Relaxed structures: Fm-3m NaCl(100) on Cm InGa3N4(010) [wurtzite (11-20)]

4 cells of NaCl(100) on 1 of InGa3N4(010), with [001] along [001]; the film is strained by +2.3% and −4.0% in the plane and +0.7% along its normal. The learned potential PET-MAD placed the film on the substrate, for up to three pairs of terminations. DFT then relaxed up to 6 Å on each side of the interface, with the rest of the substrate held and the rest of the film rigid, and the same atoms of each slab alone.

The interface (28 Cl, 42 Ga, 14 In, 56 N and 28 Na atoms), relaxed in r2SCAN+rVV10:
168
Lattice="5.6767 0 0 0.0513 10.6655 0 0 0 53.76" pbc="T T F"
N 0.993 0.773 6.627
N 2.895 3.227 6.839
In 2.765 5.261 6.78
N 0.87 6.091 6.785
N 2.797 8.745 6.968
Ga 1.182 2.551 7.082
Ga 1.158 7.874 7.132
Ga 2.637 10.587 7.051
In 5.63 0.019 8.302
N 3.924 6.105 8.33
N 3.65 0.702 8.444
Ga 3.817 2.658 8.418
N 0.016 3.348 8.43
Ga 5.699 5.362 8.368
Ga 3.828 8.039 8.439
N 5.69 8.57 8.497
N 1.018 0.766 10.011
In 2.882 5.346 10.029
Ga 2.792 0.013 10.085
Ga 0.97 2.702 10.098
N 2.871 3.216 10.075
N 0.857 5.998 10.052
Ga 0.977 7.957 10.108
N 2.851 8.668 10.092
In 0.002 0 11.69
N 3.672 0.67 11.69
Ga 3.78 2.625 11.69
N 5.662 3.346 11.69
Ga 5.674 5.354 11.69
N 3.914 6.117 11.69
Ga 3.816 8.043 11.69
N 0.043 8.541 11.69
Ga 2.81 0.021 13.322
N 1.05 0.784 13.322
Ga 0.952 2.711 13.322
N 2.856 3.208 13.322
In 2.866 5.333 13.322
N 0.859 6.002 13.322
Ga 0.968 7.957 13.322
N 2.85 8.679 13.322
In 0.002 0 14.954
N 3.672 0.67 14.954
Ga 3.78 2.625 14.954
N 5.662 3.346 14.954
Ga 5.674 5.354 14.954
N 3.914 6.117 14.954
Ga 3.816 8.043 14.954
N 0.043 8.541 14.954
Ga 2.81 0.021 16.585
N 1.05 0.784 16.585
Ga 0.952 2.711 16.585
N 2.856 3.208 16.585
In 2.866 5.333 16.585
N 0.859 6.002 16.585
Ga 0.968 7.957 16.585
N 2.85 8.679 16.585
In 0.002 0 18.217
N 3.672 0.67 18.217
Ga 3.78 2.625 18.217
N 5.662 3.346 18.217
Ga 5.674 5.354 18.217
N 3.914 6.117 18.217
Ga 3.816 8.043 18.217
N 0.043 8.541 18.217
Ga 2.81 0.021 19.849
N 1.05 0.784 19.849
Ga 0.952 2.711 19.849
N 2.856 3.208 19.849
In 2.866 5.333 19.849
N 0.859 6.002 19.849
Ga 0.968 7.957 19.849
N 2.85 8.679 19.849
In 0.002 0 21.481
N 3.672 0.67 21.481
Ga 3.78 2.625 21.481
N 5.662 3.346 21.481
Ga 5.674 5.354 21.481
N 3.914 6.117 21.481
Ga 3.816 8.043 21.481
N 0.043 8.541 21.481
Ga 2.81 0.021 23.112
N 1.05 0.784 23.112
Ga 0.952 2.711 23.112
N 2.856 3.208 23.112
In 2.866 5.333 23.112
N 0.859 6.002 23.112
Ga 0.968 7.957 23.112
N 2.85 8.679 23.112
N 3.673 0.67 24.737
Ga 3.786 2.626 24.707
N 5.662 3.341 24.709
Ga 5.656 5.351 24.726
Ga 3.832 8.037 24.715
N 0.055 8.548 24.722
In 0.016 0.011 24.771
N 3.887 6.105 24.782
N 2.829 3.239 26.318
Ga 2.839 0.03 26.412
N 1.068 0.782 26.444
Ga 0.96 2.712 26.355
N 0.837 6.03 26.364
Ga 0.993 7.986 26.377
N 2.87 8.682 26.365
In 2.824 5.353 26.475
Ga 3.929 2.559 27.736
Ga 5.5 5.266 27.809
Ga 4.004 7.924 27.772
N 5.627 3.387 27.856
N 0.08 8.563 27.947
N 3.691 0.73 27.98
In 5.681 10.628 28.013
N 3.861 6.1 28.129
Na 0.502 3.111 30.186
Na 3.255 0.502 30.302
Cl 3.28 3.16 30.269
Cl 0.622 5.738 30.326
Na 0.556 8.353 30.266
Cl 3.322 8.533 30.307
Na 3.37 5.825 30.358
Cl 0.517 0.452 30.504
Cl 3.314 0.464 33.138
Cl 0.486 3.111 33.105
Na 3.325 3.127 33.117
Na 0.521 5.771 33.144
Cl 3.362 5.795 33.138
Cl 0.517 8.439 33.117
Na 3.357 8.464 33.13
Na 0.469 0.446 33.235
Cl 0.48 0.453 35.937
Na 3.319 0.453 35.937
Na 0.493 3.119 35.937
Cl 3.332 3.119 35.937
Cl 0.506 5.786 35.937
Na 3.344 5.786 35.937
Na 0.519 8.452 35.937
Cl 3.357 8.452 35.937
Na 0.48 0.453 38.731
Cl 3.319 0.453 38.731
Cl 0.493 3.119 38.731
Na 3.332 3.119 38.731
Na 0.506 5.786 38.731
Cl 3.344 5.786 38.731
Cl 0.519 8.452 38.731
Na 3.357 8.452 38.731
Cl 0.48 0.453 41.525
Na 3.319 0.453 41.525
Na 0.493 3.119 41.525
Cl 3.332 3.119 41.525
Cl 0.506 5.786 41.525
Na 3.344 5.786 41.525
Na 0.519 8.452 41.525
Cl 3.357 8.452 41.525
Na 0.494 0.459 44.337
Cl 3.321 0.456 44.304
Cl 0.495 3.122 44.304
Na 3.346 3.125 44.337
Na 0.52 5.792 44.337
Cl 3.346 5.788 44.304
Cl 0.521 8.455 44.304
Na 3.371 8.458 44.337
Na 3.325 0.455 47.055
Na 0.5 3.122 47.055
Na 3.351 5.788 47.055
Na 0.525 8.454 47.055
Cl 0.486 0.454 47.164
Cl 3.338 3.121 47.164
Cl 0.512 5.787 47.164
Cl 3.363 8.454 47.164

The strained slab of Fm-3m NaCl(100) alone (28 Cl and 28 Na atoms), relaxed in r2SCAN+rVV10:
56
Lattice="5.6767 0 0 0.0513 10.6655 0 0 0 30.24" pbc="T T F"
Cl 0.475 0.456 6.692
Cl 3.326 3.123 6.691
Cl 0.504 5.792 6.691
Cl 3.353 8.456 6.693
Na 3.313 0.457 6.804
Na 0.488 3.124 6.802
Na 3.34 5.789 6.802
Na 0.504 8.451 6.803
Na 0.473 0.455 9.504
Cl 3.309 0.456 9.544
Cl 0.483 3.122 9.546
Na 3.324 3.122 9.503
Na 0.5 5.787 9.505
Cl 3.336 5.788 9.543
Cl 0.51 8.454 9.546
Na 3.35 8.455 9.504
Cl 0.47 0.455 12.323
Na 3.308 0.455 12.323
Na 0.482 3.121 12.323
Cl 3.321 3.121 12.323
Cl 0.495 5.787 12.323
Na 3.333 5.787 12.323
Na 0.508 8.454 12.323
Cl 3.346 8.454 12.323
Na 0.47 0.455 15.117
Cl 3.308 0.455 15.117
Cl 0.482 3.121 15.117
Na 3.321 3.121 15.117
Na 0.495 5.787 15.117
Cl 3.333 5.787 15.117
Cl 0.508 8.454 15.117
Na 3.346 8.454 15.117
Cl 0.47 0.455 17.911
Na 3.308 0.455 17.911
Na 0.482 3.121 17.911
Cl 3.321 3.121 17.911
Cl 0.495 5.787 17.911
Na 3.333 5.787 17.911
Na 0.508 8.454 17.911
Cl 3.346 8.454 17.911
Na 0.484 0.461 20.723
Cl 3.31 0.457 20.689
Cl 0.484 3.124 20.689
Na 3.335 3.127 20.723
Na 0.509 5.793 20.723
Cl 3.335 5.79 20.689
Cl 0.51 8.457 20.689
Na 3.36 8.46 20.723
Na 3.314 0.457 23.44
Na 0.489 3.123 23.44
Na 3.34 5.79 23.44
Na 0.515 8.456 23.44
Cl 0.476 0.456 23.549
Cl 3.327 3.123 23.549
Cl 0.501 5.789 23.549
Cl 3.352 8.455 23.549
